Relaxed structures: bilayer TiS2

The layers stand free in vacuum.

One layer alone (2 S and 1 Ti atoms), relaxed in r2SCAN+rVV10:
3
Lattice="3.4105 0 0 -1.7052 2.9535 0 0 0 22.68" pbc="T T F"
S 1.705 0.985 12.813
Ti 0 0 14.219
S 0 1.969 15.625
